Relaxed structures: Pm-3m SrTiO3(100) on P-3m1 Nd2O3(0001)

5 cells of SrTiO3(100) on 6 of Nd2O3(0001), with [010] along [11-20]; the film is strained by +2.3% and −1.6% in the plane and +0.0% along its normal. The learned potential PET-MAD placed the film on the substrate, for up to three pairs of terminations. DFT then relaxed up to 6 Å on each side of the interface, with the rest of the substrate held and the rest of the film rigid, and the same atoms of each slab alone.

The interface (48 Nd, 147 O, 25 Sr and 25 Ti atoms), relaxed in r2SCAN+rVV10:
245
Lattice="3.8412 0 0 0 19.9593 0 0 0 56" pbc="T T F"
O 3.841 2.216 6.796
O 1.92 5.543 6.796
O 3.841 8.869 6.796
O 1.92 12.196 6.796
O 3.841 15.522 6.796
O 1.92 18.849 6.796
Nd 1.919 1.106 7.478
Nd 3.84 4.432 7.478
Nd 1.919 7.759 7.478
Nd 3.84 11.085 7.478
Nd 1.919 14.412 7.478
Nd 3.84 17.739 7.478
O 0.003 0.006 9.047
O 1.924 3.333 9.047
O 0.003 6.659 9.047
O 1.924 9.986 9.047
O 0.003 13.312 9.047
O 1.924 16.639 9.047
Nd 3.839 2.217 10.58
Nd 1.919 5.543 10.58
Nd 3.839 8.87 10.58
Nd 1.919 12.196 10.58
Nd 3.839 15.523 10.58
Nd 1.919 18.849 10.58
O 1.922 1.11 11.274
O 0.002 4.436 11.274
O 1.922 7.763 11.274
O 0.002 11.09 11.274
O 1.922 14.416 11.274
O 0.002 17.743 11.274
O 0 2.218 13.085
O 1.921 5.544 13.085
O 0 8.871 13.085
O 1.921 12.197 13.085
O 0 15.524 13.085
O 1.921 18.851 13.085
Nd 1.921 1.109 13.727
Nd 0 4.435 13.727
Nd 1.921 7.762 13.727
Nd 0 11.088 13.727
Nd 1.921 14.415 13.727
Nd 0 17.742 13.727
O 0 0 15.205
O 1.921 3.327 15.205
O 0 6.653 15.205
O 1.921 9.98 15.205
O 0 13.306 15.205
O 1.921 16.633 15.205
Nd 0 2.218 16.682
Nd 1.921 5.544 16.682
Nd 0 8.871 16.682
Nd 1.921 12.197 16.682
Nd 0 15.524 16.682
Nd 1.921 18.851 16.682
O 1.921 1.109 17.325
O 0 4.435 17.325
O 1.921 7.762 17.325
O 0 11.088 17.325
O 1.921 14.415 17.325
O 0 17.742 17.325
O 0 2.218 19.069
O 1.921 5.544 19.069
O 0 8.871 19.069
O 1.921 12.197 19.069
O 0 15.524 19.069
O 1.921 18.851 19.069
Nd 1.921 1.109 19.711
Nd 0 4.435 19.711
Nd 1.921 7.762 19.711
Nd 0 11.088 19.711
Nd 1.921 14.415 19.711
Nd 0 17.742 19.711
O 0 0 21.189
O 1.921 3.327 21.189
O 0 6.653 21.189
O 1.921 9.98 21.189
O 0 13.306 21.189
O 1.921 16.633 21.189
Nd 0 2.218 22.666
Nd 1.921 5.544 22.666
Nd 0 8.871 22.666
Nd 1.921 12.197 22.666
Nd 0 15.524 22.666
Nd 1.921 18.851 22.666
O 1.921 1.109 23.308
O 0 4.435 23.308
O 1.921 7.762 23.308
O 0 11.088 23.308
O 1.921 14.415 23.308
O 0 17.742 23.308
O 1.868 5.54 24.958
O 1.96 12.248 24.965
O 0.024 2.159 25.084
O 0.008 15.533 25.065
O 3.795 8.893 25.327
O 1.946 18.821 25.304
Nd 1.934 1.124 25.731
Nd 3.785 4.436 25.656
Nd 1.879 7.664 25.701
Nd 0.044 11.236 25.691
Nd 1.915 14.414 25.77
Nd 0.043 17.58 25.926
O 1.864 3.652 27.149
O 3.723 6.342 27.055
O 0.259 13.159 27.101
O 1.733 16.419 27.323
O 1.78 10.547 27.373
O 0.778 0.614 27.73
O 1.778 7.951 28.164
Nd 3.688 9.07 28.398
Nd 1.783 5.796 28.515
Nd 1.565 12.287 28.836
Nd 0.889 2.645 28.92
O 3.501 17.934 29.415
O 3.677 4.814 29.527
O 3.258 14.146 29.537
Nd 1.422 15.864 29.537
Nd 1.721 19.419 29.461
O 2.822 1.661 29.633
O 3.555 11.009 29.57
O 3.487 8.435 30.766
O 1.623 5.914 31.117
Ti 3.413 5.408 31.345
Ti 3.435 10.189 31.316
O 1.458 17.815 31.32
O 1.403 14.096 31.409
O 3.328 15.976 31.366
O 1.179 1.81 31.473
O 1.524 10.249 31.534
Ti 3.347 13.883 31.475
Ti 3.412 17.783 31.53
O 3.215 19.77 31.467
Ti 3.179 1.698 31.579
O 3.253 3.724 31.867
O 3.368 12.141 31.875
Sr 1.521 7.955 32.79
O 3.486 6.049 33.215
O 3.415 9.75 33.378
O 3.378 17.86 33.39
O 3.166 1.669 33.459
Sr 1.453 11.859 33.458
O 3.331 14.177 33.457
Sr 1.43 15.815 33.498
Sr 1.372 19.789 33.549
Sr 1.385 3.802 33.557
O 3.329 3.865 35.268
O 1.452 5.827 35.279
Ti 3.353 5.962 35.275
Ti 3.369 9.785 35.264
O 3.358 11.929 35.275
Ti 3.351 13.817 35.347
O 1.424 17.897 35.325
O 1.376 1.884 35.374
Ti 3.318 1.857 35.402
O 3.352 7.853 35.398
O 1.448 9.928 35.358
O 1.425 13.932 35.372
O 3.344 15.94 35.442
Ti 3.337 17.803 35.416
O 3.327 19.854 35.426
O 3.344 1.892 37.297
Sr 1.423 3.888 37.297
O 3.344 5.884 37.297
Sr 1.423 7.88 37.297
O 3.344 9.876 37.297
Sr 1.423 11.872 37.297
O 3.344 13.868 37.297
Sr 1.423 15.864 37.297
O 3.344 17.86 37.297
Sr 1.423 19.856 37.297
O 1.423 1.892 39.248
Ti 3.344 1.892 39.248
O 3.344 3.888 39.248
O 1.423 5.884 39.248
Ti 3.344 5.884 39.248
O 3.344 7.88 39.248
O 1.423 9.876 39.248
Ti 3.344 9.876 39.248
O 3.344 11.872 39.248
O 1.423 13.868 39.248
Ti 3.344 13.868 39.248
O 3.344 15.864 39.248
O 1.423 17.86 39.248
Ti 3.344 17.86 39.248
O 3.344 19.856 39.248
O 3.344 1.892 41.199
Sr 1.423 3.888 41.199
O 3.344 5.884 41.199
Sr 1.423 7.88 41.199
O 3.344 9.876 41.199
Sr 1.423 11.872 41.199
O 3.344 13.868 41.199
Sr 1.423 15.864 41.199
O 3.344 17.86 41.199
Sr 1.423 19.856 41.199
O 1.423 1.892 43.15
Ti 3.344 1.892 43.15
O 3.344 3.888 43.15
O 1.423 5.884 43.15
Ti 3.344 5.884 43.15
O 3.344 7.88 43.15
O 1.423 9.876 43.15
Ti 3.344 9.876 43.15
O 3.344 11.872 43.15
O 1.423 13.868 43.15
Ti 3.344 13.868 43.15
O 3.344 15.864 43.15
O 1.423 17.86 43.15
Ti 3.344 17.86 43.15
O 3.344 19.856 43.15
Sr 1.425 3.89 45.037
Sr 1.425 7.882 45.037
Sr 1.425 11.874 45.037
Sr 1.425 15.866 45.037
Sr 1.425 19.858 45.037
O 3.343 1.889 45.081
O 3.343 5.881 45.081
O 3.343 9.873 45.081
O 3.343 13.865 45.081
O 3.343 17.856 45.081
O 1.424 1.887 47.036
O 3.345 3.883 47.05
O 1.424 5.879 47.036
O 3.345 7.875 47.05
O 1.424 9.871 47.036
O 3.345 11.867 47.05
O 1.424 13.863 47.036
O 3.345 15.859 47.05
O 1.424 17.855 47.036
O 3.345 19.851 47.05
Ti 3.348 1.9 47.09
Ti 3.348 5.892 47.09
Ti 3.348 9.884 47.09
Ti 3.348 13.876 47.09
Ti 3.348 17.868 47.09
Sr 1.428 3.895 48.77
Sr 1.428 7.887 48.77
Sr 1.428 11.879 48.77
Sr 1.428 15.871 48.77
Sr 1.428 19.863 48.77
O 3.341 1.886 48.985
O 3.341 5.878 48.985
O 3.341 9.87 48.985
O 3.341 13.862 48.985
O 3.341 17.854 48.985

The strained slab of Pm-3m SrTiO3(100) alone (75 O, 25 Sr and 25 Ti atoms), relaxed in r2SCAN+rVV10:
125
Lattice="3.8412 0 0 0 19.9593 0 0 0 30.72" pbc="T T F"
O 1.378 1.8 6.58
O 1.378 5.792 6.581
O 1.379 9.784 6.581
O 1.378 13.776 6.58
O 1.379 17.768 6.58
Ti 3.292 1.982 6.725
O 3.298 3.783 6.704
Ti 3.291 5.974 6.725
O 3.298 7.775 6.704
Ti 3.291 9.966 6.725
O 3.298 11.767 6.704
Ti 3.292 13.958 6.725
O 3.298 15.759 6.704
Ti 3.291 17.95 6.725
O 3.298 19.75 6.704
Sr 1.373 3.941 8.461
Sr 1.373 7.933 8.461
Sr 1.373 11.924 8.461
Sr 1.374 15.916 8.461
Sr 1.373 19.908 8.461
O 3.297 1.836 8.565
O 3.296 5.828 8.565
O 3.297 9.819 8.565
O 3.296 13.811 8.565
O 3.297 17.803 8.565
O 1.375 1.818 10.519
Ti 3.292 1.963 10.531
O 3.296 3.821 10.522
O 1.375 5.809 10.519
Ti 3.293 5.955 10.531
O 3.296 7.813 10.521
O 1.375 9.801 10.519
Ti 3.292 9.947 10.531
O 3.296 11.805 10.521
O 1.375 13.793 10.519
Ti 3.294 13.939 10.531
O 3.296 15.797 10.521
O 1.375 17.785 10.519
Ti 3.293 17.931 10.531
O 3.296 19.789 10.521
O 3.295 1.882 12.459
Sr 1.374 3.877 12.459
O 3.295 5.873 12.459
Sr 1.374 7.869 12.459
O 3.295 9.865 12.459
Sr 1.374 11.861 12.459
O 3.295 13.857 12.459
Sr 1.374 15.853 12.459
O 3.295 17.849 12.459
Sr 1.374 19.845 12.459
O 1.374 1.882 14.41
Ti 3.295 1.882 14.41
O 3.295 3.877 14.41
O 1.374 5.873 14.41
Ti 3.295 5.873 14.41
O 3.295 7.869 14.41
O 1.374 9.865 14.41
Ti 3.295 9.865 14.41
O 3.295 11.861 14.41
O 1.374 13.857 14.41
Ti 3.295 13.857 14.41
O 3.295 15.853 14.41
O 1.374 17.849 14.41
Ti 3.295 17.849 14.41
O 3.295 19.845 14.41
O 3.295 1.882 16.361
Sr 1.374 3.877 16.361
O 3.295 5.873 16.361
Sr 1.374 7.869 16.361
O 3.295 9.865 16.361
Sr 1.374 11.861 16.361
O 3.295 13.857 16.361
Sr 1.374 15.853 16.361
O 3.295 17.849 16.361
Sr 1.374 19.845 16.361
O 1.374 1.882 18.313
Ti 3.295 1.882 18.313
O 3.295 3.877 18.313
O 1.374 5.873 18.313
Ti 3.295 5.873 18.313
O 3.295 7.869 18.313
O 1.374 9.865 18.313
Ti 3.295 9.865 18.313
O 3.295 11.861 18.313
O 1.374 13.857 18.313
Ti 3.295 13.857 18.313
O 3.295 15.853 18.313
O 1.374 17.849 18.313
Ti 3.295 17.849 18.313
O 3.295 19.845 18.313
O 3.294 1.878 20.243
Sr 1.377 3.88 20.2
O 3.294 5.87 20.243
Sr 1.377 7.872 20.2
O 3.294 9.862 20.243
Sr 1.377 11.864 20.2
O 3.294 13.854 20.243
Sr 1.377 15.855 20.2
O 3.294 17.846 20.243
Sr 1.377 19.847 20.2
O 1.375 1.877 22.199
O 3.296 3.873 22.213
O 1.375 5.869 22.199
O 3.296 7.865 22.213
O 1.375 9.861 22.199
O 3.296 11.857 22.213
O 1.375 13.852 22.199
O 3.296 15.848 22.213
O 1.375 17.844 22.199
O 3.296 19.84 22.213
Ti 3.299 1.89 22.253
Ti 3.299 5.882 22.253
Ti 3.299 9.874 22.253
Ti 3.299 13.865 22.253
Ti 3.299 17.857 22.253
Sr 1.379 3.885 23.933
Sr 1.379 7.876 23.933
Sr 1.379 11.868 23.933
Sr 1.379 15.86 23.933
Sr 1.379 19.852 23.933
O 3.292 1.876 24.148
O 3.292 5.867 24.148
O 3.292 9.859 24.148
O 3.292 13.851 24.148
O 3.292 17.843 24.148

The interface (48 Nd, 147 O, 25 Sr and 25 Ti atoms), relaxed in r2SCAN+rVV10:
245
Lattice="3.8412 0 0 0 19.9593 0 0 0 56" pbc="T T F"
O 3.841 2.216 6.728
O 1.92 5.543 6.728
O 3.841 8.869 6.728
O 1.92 12.196 6.728
O 3.841 15.522 6.728
O 1.92 18.849 6.728
Nd 1.919 1.106 7.411
Nd 3.84 4.432 7.411
Nd 1.919 7.759 7.411
Nd 3.84 11.085 7.411
Nd 1.919 14.412 7.411
Nd 3.84 17.739 7.411
O 0.003 0.006 8.979
O 1.924 3.333 8.979
O 0.003 6.659 8.979
O 1.924 9.986 8.979
O 0.003 13.312 8.979
O 1.924 16.639 8.979
Nd 3.839 2.217 10.512
Nd 1.919 5.543 10.512
Nd 3.839 8.87 10.512
Nd 1.919 12.196 10.512
Nd 3.839 15.523 10.512
Nd 1.919 18.849 10.512
O 1.922 1.11 11.207
O 0.002 4.436 11.207
O 1.922 7.763 11.207
O 0.002 11.09 11.207
O 1.922 14.416 11.207
O 0.002 17.743 11.207
O 0 2.218 13.018
O 1.921 5.544 13.018
O 0 8.871 13.018
O 1.921 12.197 13.018
O 0 15.524 13.018
O 1.921 18.851 13.018
Nd 1.921 1.109 13.66
Nd 0 4.435 13.66
Nd 1.921 7.762 13.66
Nd 0 11.088 13.66
Nd 1.921 14.415 13.66
Nd 0 17.742 13.66
O 0 0 15.137
O 1.921 3.327 15.137
O 0 6.653 15.137
O 1.921 9.98 15.137
O 0 13.306 15.137
O 1.921 16.633 15.137
Nd 0 2.218 16.615
Nd 1.921 5.544 16.615
Nd 0 8.871 16.615
Nd 1.921 12.197 16.615
Nd 0 15.524 16.615
Nd 1.921 18.851 16.615
O 1.921 1.109 17.257
O 0 4.435 17.257
O 1.921 7.762 17.257
O 0 11.088 17.257
O 1.921 14.415 17.257
O 0 17.742 17.257
O 0 2.218 19.001
O 1.921 5.544 19.001
O 0 8.871 19.001
O 1.921 12.197 19.001
O 0 15.524 19.001
O 1.921 18.851 19.001
Nd 1.921 1.109 19.644
Nd 0 4.435 19.644
Nd 1.921 7.762 19.644
Nd 0 11.088 19.644
Nd 1.921 14.415 19.644
Nd 0 17.742 19.644
O 0 0 21.121
O 1.921 3.327 21.121
O 0 6.653 21.121
O 1.921 9.98 21.121
O 0 13.306 21.121
O 1.921 16.633 21.121
Nd 0 2.218 22.599
Nd 1.921 5.544 22.599
Nd 0 8.871 22.599
Nd 1.921 12.197 22.599
Nd 0 15.524 22.599
Nd 1.921 18.851 22.599
O 1.921 1.109 23.241
O 0 4.435 23.241
O 1.921 7.762 23.241
O 0 11.088 23.241
O 1.921 14.415 23.241
O 0 17.742 23.241
O 1.961 12.264 24.918
O 1.862 5.525 24.973
O 0.005 15.514 24.993
O 1.965 18.821 25.013
O 3.833 2.177 25.099
O 3.811 8.893 25.106
Nd 1.888 7.693 25.537
Nd 0.042 11.243 25.588
Nd 1.895 1.019 25.729
Nd 3.785 4.402 25.721
Nd 1.912 14.465 25.68
Nd 0.058 17.715 25.739
O 1.831 10.182 27.029
O 3.795 6.662 27.088
O 0.346 13.214 27.182
O 1.716 16.486 27.205
O 0.327 19.771 27.217
O 1.676 3.623 27.299
Nd 3.761 8.925 28.056
Nd 1.649 5.844 28.753
Nd 1.665 11.904 28.8
Nd 0.496 15.295 28.899
Nd 1.649 18.846 28.958
Nd 0.542 2.527 29.076
O 1.866 8.113 29.072
O 2.446 1.182 29.346
O 3.571 10.766 29.35
O 3.582 4.741 29.429
O 2.422 14.032 29.414
O 3.576 17.507 29.396
O 1.039 2.927 31.45
O 1.208 6.727 31.482
Sr 3.02 9.307 31.469
O 1.323 11.358 31.478
O 0.965 15.223 31.511
O 1.238 19.062 31.463
Sr 3.057 13.225 31.725
Sr 2.959 1.061 31.786
Sr 3.141 5.018 31.805
Sr 3.086 17.132 31.768
O 1.162 9.077 33.195
Ti 1.169 7.153 33.292
O 3.091 7.074 33.441
O 3.116 11.065 33.433
Ti 1.16 11.181 33.37
Ti 1.121 15.153 33.447
O 1.125 1.041 33.525
O 3.034 3.014 33.47
Ti 1.129 3.101 33.482
O 1.147 4.986 33.537
O 1.142 13.118 33.507
O 3.015 15.089 33.498
O 1.129 17.082 33.532
O 3.074 19.039 33.483
Ti 1.132 19.094 33.469
O 1.121 3.035 35.413
Sr 3.067 5.179 35.431
O 1.161 7.126 35.382
Sr 3.079 9.083 35.391
O 1.185 11.051 35.374
Sr 3.064 13.088 35.446
O 1.105 15.094 35.422
O 1.158 19.056 35.419
Sr 3.06 1.113 35.47
Sr 3.057 17.076 35.471
O 1.145 1.106 37.342
Ti 1.145 3.102 37.342
O 3.066 3.102 37.342
O 1.145 5.098 37.342
Ti 1.145 7.094 37.342
O 3.066 7.094 37.342
O 1.145 9.09 37.342
Ti 1.145 11.086 37.342
O 3.066 11.086 37.342
O 1.145 13.082 37.342
Ti 1.145 15.077 37.342
O 3.066 15.077 37.342
O 1.145 17.073 37.342
Ti 1.145 19.069 37.342
O 3.066 19.069 37.342
Sr 3.066 1.106 39.293
O 1.145 3.102 39.293
Sr 3.066 5.098 39.293
O 1.145 7.094 39.293
Sr 3.066 9.09 39.293
O 1.145 11.086 39.293
Sr 3.066 13.082 39.293
O 1.145 15.077 39.293
Sr 3.066 17.073 39.293
O 1.145 19.069 39.293
O 1.145 1.106 41.244
Ti 1.145 3.102 41.244
O 3.066 3.102 41.244
O 1.145 5.098 41.244
Ti 1.145 7.094 41.244
O 3.066 7.094 41.244
O 1.145 9.09 41.244
Ti 1.145 11.086 41.244
O 3.066 11.086 41.244
O 1.145 13.082 41.244
Ti 1.145 15.077 41.244
O 3.066 15.077 41.244
O 1.145 17.073 41.244
Ti 1.145 19.069 41.244
O 3.066 19.069 41.244
Sr 3.066 1.106 43.195
O 1.145 3.102 43.195
Sr 3.066 5.098 43.195
O 1.145 7.094 43.195
Sr 3.066 9.09 43.195
O 1.145 11.086 43.195
Sr 3.066 13.082 43.195
O 1.145 15.077 43.195
Sr 3.066 17.073 43.195
O 1.145 19.069 43.195
O 1.148 1.168 45.132
Ti 1.14 3.017 45.118
O 3.068 3.178 45.135
O 1.148 5.16 45.132
Ti 1.14 7.009 45.118
O 3.068 7.17 45.135
O 1.148 9.152 45.132
Ti 1.14 11.001 45.118
O 3.068 11.162 45.135
O 1.148 13.143 45.132
Ti 1.14 14.993 45.118
O 3.068 15.154 45.135
O 1.148 17.135 45.132
Ti 1.14 18.985 45.118
O 3.068 19.146 45.135
O 1.147 3.146 47.082
O 1.147 7.138 47.082
O 1.147 11.13 47.082
O 1.147 15.121 47.082
O 1.147 19.113 47.082
Sr 3.064 1.032 47.182
Sr 3.064 5.024 47.182
Sr 3.064 9.016 47.182
Sr 3.064 13.008 47.182
Sr 3.064 17 47.182
Ti 1.143 2.996 48.922
Ti 1.143 6.988 48.922
Ti 1.143 10.979 48.922
Ti 1.143 14.971 48.922
Ti 1.143 18.963 48.922
O 1.149 1.193 48.95
O 1.149 5.185 48.95
O 1.149 9.177 48.95
O 1.149 13.169 48.95
O 1.149 17.161 48.95
O 3.071 3.177 49.08
O 3.071 7.169 49.08
O 3.071 11.161 49.08
O 3.071 15.153 49.08
O 3.071 19.144 49.08

The strained slab of Pm-3m SrTiO3(100) alone (75 O, 25 Sr and 25 Ti atoms), relaxed in r2SCAN+rVV10:
125
Lattice="3.8412 0 0 0 19.9593 0 0 0 30.72" pbc="T T F"
O 1.14 3.1 6.568
O 1.14 7.092 6.568
O 1.14 11.084 6.568
O 1.14 15.077 6.568
O 1.14 19.067 6.568
Sr 3.063 1.072 6.785
Sr 3.063 5.063 6.785
Sr 3.063 9.055 6.784
Sr 3.063 13.047 6.784
Sr 3.064 17.038 6.784
O 1.142 1.099 8.512
Ti 1.142 3.067 8.469
O 3.062 3.093 8.517
O 1.141 5.091 8.512
Ti 1.142 7.059 8.468
O 3.062 7.085 8.517
O 1.141 9.083 8.512
Ti 1.142 11.051 8.469
O 3.062 11.077 8.517
O 1.141 13.075 8.512
Ti 1.143 15.042 8.469
O 3.061 15.068 8.517
O 1.141 17.067 8.513
Ti 1.142 19.034 8.469
O 3.061 19.061 8.517
Sr 3.063 1.085 10.518
O 1.141 3.093 10.471
Sr 3.064 5.077 10.518
O 1.141 7.085 10.471
Sr 3.063 9.069 10.518
O 1.141 11.077 10.471
Sr 3.064 13.06 10.519
O 1.141 15.068 10.471
Sr 3.063 17.053 10.518
O 1.141 19.061 10.471
O 1.142 1.093 12.408
Ti 1.142 3.089 12.408
O 3.063 3.089 12.408
O 1.142 5.085 12.408
Ti 1.142 7.081 12.408
O 3.063 7.081 12.408
O 1.142 9.077 12.408
Ti 1.142 11.073 12.408
O 3.063 11.073 12.408
O 1.142 13.069 12.408
Ti 1.142 15.064 12.408
O 3.063 15.064 12.408
O 1.142 17.06 12.408
Ti 1.142 19.056 12.408
O 3.063 19.056 12.408
Sr 3.063 1.093 14.359
O 1.142 3.089 14.359
Sr 3.063 5.085 14.359
O 1.142 7.081 14.359
Sr 3.063 9.077 14.359
O 1.142 11.073 14.359
Sr 3.063 13.069 14.359
O 1.142 15.064 14.359
Sr 3.063 17.06 14.359
O 1.142 19.056 14.359
O 1.142 1.093 16.31
Ti 1.142 3.089 16.31
O 3.063 3.089 16.31
O 1.142 5.085 16.31
Ti 1.142 7.081 16.31
O 3.063 7.081 16.31
O 1.142 9.077 16.31
Ti 1.142 11.073 16.31
O 3.063 11.073 16.31
O 1.142 13.069 16.31
Ti 1.142 15.064 16.31
O 3.063 15.064 16.31
O 1.142 17.06 16.31
Ti 1.142 19.056 16.31
O 3.063 19.056 16.31
Sr 3.063 1.093 18.261
O 1.142 3.089 18.261
Sr 3.063 5.085 18.261
O 1.142 7.081 18.261
Sr 3.063 9.077 18.261
O 1.142 11.073 18.261
Sr 3.063 13.069 18.261
O 1.142 15.064 18.261
Sr 3.063 17.06 18.261
O 1.142 19.056 18.261
O 1.145 1.155 20.198
Ti 1.137 3.004 20.184
O 3.065 3.165 20.201
O 1.145 5.147 20.198
Ti 1.137 6.996 20.184
O 3.065 7.157 20.201
O 1.145 9.139 20.198
Ti 1.137 10.988 20.184
O 3.065 11.149 20.201
O 1.145 13.13 20.198
Ti 1.137 14.98 20.184
O 3.065 15.141 20.201
O 1.145 17.122 20.198
Ti 1.137 18.972 20.184
O 3.065 19.133 20.201
O 1.144 3.133 22.149
O 1.144 7.125 22.149
O 1.144 11.117 22.149
O 1.144 15.108 22.149
O 1.144 19.1 22.149
Sr 3.061 1.019 22.248
Sr 3.061 5.011 22.248
Sr 3.061 9.003 22.248
Sr 3.061 12.995 22.248
Sr 3.061 16.987 22.248
O 1.145 1.18 24.017
Ti 1.14 2.983 23.988
O 1.145 5.172 24.017
Ti 1.14 6.975 23.988
O 1.145 9.164 24.017
Ti 1.14 10.966 23.988
O 1.145 13.156 24.017
Ti 1.14 14.958 23.988
O 1.145 17.148 24.017
Ti 1.14 18.95 23.988
O 3.067 3.164 24.146
O 3.067 7.156 24.146
O 3.067 11.148 24.146
O 3.067 15.14 24.146
O 3.067 19.131 24.146
